Relaxed point defects in BaZn3Al2 (C2)

Each is one defect in a periodic cell, named by the atoms that it adds and removes. Nearby atoms may have rearranged, and its site needn't be the most stable one. Unless it was free, the lattice is the bulk crystal's, which may come from another functional.

One Zn vacancy (Al16Ba8Zn23), relaxed in r2SCAN:
47
Lattice="-8.3863 0 5.2705 16.8049 0 0.1099 0 10.9728 0" pbc="T T T"
Zn 12.584 3.287 0.085
Al 12.626 7.708 0.096
Al 2.305 2.08 1.328
Zn -1.92 3.341 1.304
Ba 1.394 5.536 1.262
Zn 4.919 5.475 1.299
Al 6.494 7.559 1.348
Zn 10.685 8.863 1.275
Zn 0.693 0.015 1.38
Zn 9.059 0.02 1.361
Al 10.701 2.071 1.437
Zn 6.481 3.348 1.373
Al -1.877 7.526 1.351
Ba 5.534 10.909 1.371
Ba 13.981 10.898 1.419
Ba 9.808 5.545 1.491
Zn 13.312 5.471 1.482
Zn 2.292 8.853 1.471
Al -4.178 3.266 2.648
Zn 0.007 2.273 2.661
Zn 8.404 2.285 2.723
Al 4.193 3.327 2.689
Zn 4.235 7.707 2.69
Al -0.027 8.824 2.693
Al 8.506 8.752 2.693
Zn 12.496 7.685 2.754
Ba -5.621 10.815 3.944
Zn -0.686 0.006 4.013
Ba 2.886 0.046 4.014
Al -2.301 2.017 3.972
Al 6.097 2.047 4.018
Zn 1.903 3.426 4.011
Ba -1.233 5.405 3.984
Ba 6.972 5.415 4.036
Zn -4.786 5.457 3.96
Zn 3.467 5.509 4.017
Al 1.928 7.633 4
Zn -2.326 8.778 4.003
Zn 6.158 8.819 4.011
Zn 7.716 10.949 4.009
Zn 10.316 3.457 4.068
Al -8.274 8.722 5.242
Al 0.014 2.266 5.323
Zn -4.159 3.229 5.291
Al -4.33 7.673 5.265
Zn -0.016 8.792 5.318
Al 8.415 2.252 5.365
